Relaxed structures: Mg2HgZn2Se5

In Mg2HgZn2Se5, one Se atom in 25 (next to 4 Mg) was replaced by P, As or I. All runs used one cell of 50 atoms, in which the atoms and the lattice relaxed.

P substituting for Se (next to 4 Mg) in Mg2HgZn2Se5 (I-4m2), 1 in 25, spin-polarized, relaxed in r2SCAN:
{"group": "I-4", "cell": {"a": 9.232, "c": 29.726}, "sites": [["Hg", "2b", 0, 0, 0.5], ["Hg", "8g", 0.0997, 0.3007, 0.0002], ["Mg", "4e", 0, 0, 0.3006], ["Mg", "8g", 0.096, 0.3081, 0.2003], ["Mg", "8g", 0.101, 0.2994, 0.8008], ["P", "2c", 0, 0.5, 0.25], ["Se", "4f", 0, 0.5, 0.0565], ["Se", "4f", 0, 0.5, 0.6477], ["Se", "8g", 0.0994, 0.8003, 0.1474], ["Se", "8g", 0.0999, 0.7998, 0.9439], ["Se", "8g", 0.1, 0.7998, 0.5561], ["Se", "8g", 0.1004, 0.8003, 0.7504], ["Se", "8g", 0.1007, 0.8004, 0.3524], ["Zn", "4e", 0, 0, 0.102], ["Zn", "8g", 0.1, 0.2993, 0.3976], ["Zn", "8g", 0.1001, 0.3, 0.6021]]}

P substituting for Se (next to 4 Mg) in Mg2HgZn2Se5 (I-4m2), 1 in 25, spin-polarized, relaxed in PBEsol:
{"group": "I-4", "cell": {"a": 9.185, "c": 29.606}, "sites": [["Hg", "2d", 0, 0.5, 0.75], ["Hg", "8g", 0.0999, 0.8007, 0.2502], ["Mg", "4f", 0, 0.5, 0.551], ["Mg", "8g", 0.0957, 0.8085, 0.4505], ["Mg", "8g", 0.1019, 0.7996, 0.0512], ["P", "2b", 0, 0, 0.5], ["Se", "4e", 0, 0, 0.1032], ["Se", "4e", 0, 0, 0.306], ["Se", "8g", 0.0989, 0.3001, 0.3966], ["Se", "8g", 0.0994, 0.3002, 0.0005], ["Se", "8g", 0.0998, 0.2997, 0.1945], ["Se", "8g", 0.1001, 0.2999, 0.8056], ["Se", "8g", 0.101, 0.3001, 0.6032], ["Zn", "4f", 0, 0.5, 0.1486], ["Zn", "8g", 0.0999, 0.7994, 0.648], ["Zn", "8g", 0.1001, 0.7999, 0.8515]]}

P substituting for Se (next to 4 Mg) in Mg2HgZn2Se5 (I-4m2), 1 in 25, spin-polarized, relaxed in HSE06:
{"group": "I-4", "cell": {"a": 9.278, "c": 29.761}, "sites": [["Hg", "2b", 0, 0, 0.5], ["Hg", "8g", 0.0997, 0.3005, 0.0003], ["Mg", "4e", 0, 0, 0.3004], ["Mg", "8g", 0.0965, 0.3075, 0.1988], ["Mg", "8g", 0.0998, 0.2988, 0.8006], ["P", "2c", 0, 0.5, 0.25], ["Se", "4f", 0, 0.5, 0.0559], ["Se", "4f", 0, 0.5, 0.6484], ["Se", "8g", 0.0996, 0.7994, 0.5554], ["Se", "8g", 0.0998, 0.7997, 0.9445], ["Se", "8g", 0.0999, 0.8013, 0.3522], ["Se", "8g", 0.1005, 0.8005, 0.1476], ["Se", "8g", 0.1033, 0.801, 0.7505], ["Zn", "4e", 0, 0, 0.1015], ["Zn", "8g", 0.0998, 0.3006, 0.6018], ["Zn", "8g", 0.1003, 0.2988, 0.3982]]}

As substituting for Se (next to 4 Mg) in Mg2HgZn2Se5 (I-4m2), 1 in 25, spin-polarized, relaxed in r2SCAN:
{"group": "I-4", "cell": {"a": 9.245, "c": 29.781}, "sites": [["As", "2c", 0, 0.5, 0.25], ["Hg", "2b", 0, 0, 0.5], ["Hg", "8g", 0.0994, 0.3007, 0.0003], ["Mg", "4e", 0, 0, 0.3005], ["Mg", "8g", 0.0986, 0.3029, 0.1978], ["Mg", "8g", 0.101, 0.2996, 0.8009], ["Se", "4f", 0, 0.5, 0.0566], ["Se", "4f", 0, 0.5, 0.6478], ["Se", "8g", 0.1001, 0.7995, 0.5559], ["Se", "8g", 0.1002, 0.7993, 0.944], ["Se", "8g", 0.1002, 0.8024, 0.3529], ["Se", "8g", 0.1008, 0.8004, 0.7505], ["Se", "8g", 0.101, 0.8014, 0.1469], ["Zn", "4e", 0, 0, 0.1011], ["Zn", "8g", 0.0991, 0.3006, 0.6016], ["Zn", "8g", 0.1, 0.2989, 0.3981]]}

As substituting for Se (next to 4 Mg) in Mg2HgZn2Se5 (I-4m2), 1 in 25, spin-polarized, relaxed in PBEsol:
{"group": "I-4", "cell": {"a": 9.198, "c": 29.644}, "sites": [["As", "2c", 0, 0.5, 0.25], ["Hg", "2b", 0, 0, 0.5], ["Hg", "8g", 0.0997, 0.3008, 0.0003], ["Mg", "4e", 0, 0, 0.3009], ["Mg", "8g", 0.0983, 0.3032, 0.1982], ["Mg", "8g", 0.1021, 0.3, 0.8013], ["Se", "4f", 0, 0.5, 0.0561], ["Se", "4f", 0, 0.5, 0.6468], ["Se", "8g", 0.0992, 0.8001, 0.7506], ["Se", "8g", 0.1, 0.7993, 0.9446], ["Se", "8g", 0.1003, 0.7997, 0.5554], ["Se", "8g", 0.1004, 0.8012, 0.146], ["Se", "8g", 0.1006, 0.802, 0.3537], ["Zn", "4e", 0, 0, 0.1006], ["Zn", "8g", 0.0993, 0.3004, 0.6011], ["Zn", "8g", 0.0998, 0.2992, 0.3985]]}

As substituting for Se (next to 4 Mg) in Mg2HgZn2Se5 (I-4m2), 1 in 25, spin-polarized, relaxed in HSE06:
{"group": "I-4", "cell": {"a": 9.285, "c": 29.817}, "sites": [["As", "2c", 0, 0.5, 0.25], ["Hg", "2b", 0, 0, 0.5], ["Hg", "8g", 0.0998, 0.3004, 0.0004], ["Mg", "4e", 0, 0, 0.3004], ["Mg", "8g", 0.0995, 0.3013, 0.1966], ["Mg", "8g", 0.1002, 0.2992, 0.8007], ["Se", "4f", 0, 0.5, 0.0559], ["Se", "4f", 0, 0.5, 0.6483], ["Se", "8g", 0.0997, 0.803, 0.3528], ["Se", "8g", 0.0999, 0.7991, 0.9446], ["Se", "8g", 0.0999, 0.7993, 0.5552], ["Se", "8g", 0.1017, 0.8016, 0.147], ["Se", "8g", 0.1027, 0.8008, 0.7505], ["Zn", "4e", 0, 0, 0.1007], ["Zn", "8g", 0.0988, 0.3009, 0.6014], ["Zn", "8g", 0.1002, 0.2988, 0.3987]]}

I substituting for Se (next to 4 Mg) in Mg2HgZn2Se5 (I-4m2), 1 in 25, relaxed in r2SCAN:
{"group": "I-4", "cell": {"a": 9.33, "c": 29.838}, "sites": [["Hg", "2d", 0, 0.5, 0.75], ["Hg", "8g", 0.0994, 0.7993, 0.25], ["I", "2b", 0, 0, 0.5], ["Mg", "4f", 0, 0.5, 0.551], ["Mg", "8g", 0.1016, 0.8024, 0.0513], ["Mg", "8g", 0.1125, 0.7743, 0.4416], ["Se", "4e", 0, 0, 0.1018], ["Se", "4e", 0, 0, 0.3067], ["Se", "8g", 0.0967, 0.2994, 0.0001], ["Se", "8g", 0.0985, 0.3038, 0.6027], ["Se", "8g", 0.1007, 0.3, 0.8064], ["Se", "8g", 0.101, 0.2991, 0.1931], ["Se", "8g", 0.104, 0.3021, 0.3972], ["Zn", "4f", 0, 0.5, 0.15], ["Zn", "8g", 0.0972, 0.8008, 0.8509], ["Zn", "8g", 0.0995, 0.8003, 0.6496]]}

I substituting for Se (next to 4 Mg) in Mg2HgZn2Se5 (I-4m2), 1 in 25, relaxed in PBEsol:
{"group": "I-4", "cell": {"a": 9.277, "c": 29.713}, "sites": [["Hg", "2b", 0, 0, 0.5], ["Hg", "8g", 0.0996, 0.2994, 0], ["I", "2c", 0, 0.5, 0.25], ["Mg", "4e", 0, 0, 0.3014], ["Mg", "8g", 0.101, 0.3023, 0.8017], ["Mg", "8g", 0.1123, 0.2746, 0.1911], ["Se", "4f", 0, 0.5, 0.0557], ["Se", "4f", 0, 0.5, 0.6468], ["Se", "8g", 0.0973, 0.7994, 0.75], ["Se", "8g", 0.0982, 0.8041, 0.3541], ["Se", "8g", 0.1005, 0.8, 0.5555], ["Se", "8g", 0.1009, 0.7992, 0.9441], ["Se", "8g", 0.1045, 0.8023, 0.1458], ["Zn", "4e", 0, 0, 0.0994], ["Zn", "8g", 0.0975, 0.3007, 0.6002], ["Zn", "8g", 0.0996, 0.3002, 0.4004]]}

I substituting for Se (next to 4 Mg) in Mg2HgZn2Se5 (I-4m2), 1 in 25, relaxed in HSE06:
{"group": "I-4", "cell": {"a": 9.374, "c": 29.824}, "sites": [["Hg", "2b", 0, 0, 0.5], ["Hg", "8g", 0.0995, 0.2994, 0], ["I", "2c", 0, 0.5, 0.25], ["Mg", "4e", 0, 0, 0.3009], ["Mg", "8g", 0.1014, 0.3023, 0.8013], ["Mg", "8g", 0.1125, 0.2742, 0.1917], ["Se", "4f", 0, 0.5, 0.0558], ["Se", "4f", 0, 0.5, 0.6482], ["Se", "8g", 0.0967, 0.7993, 0.75], ["Se", "8g", 0.0989, 0.8038, 0.3526], ["Se", "8g", 0.1008, 0.8002, 0.5555], ["Se", "8g", 0.1008, 0.799, 0.9442], ["Se", "8g", 0.1038, 0.802, 0.1472], ["Zn", "4e", 0, 0, 0.0997], ["Zn", "8g", 0.0973, 0.3008, 0.6006], ["Zn", "8g", 0.0994, 0.3003, 0.3997]]}
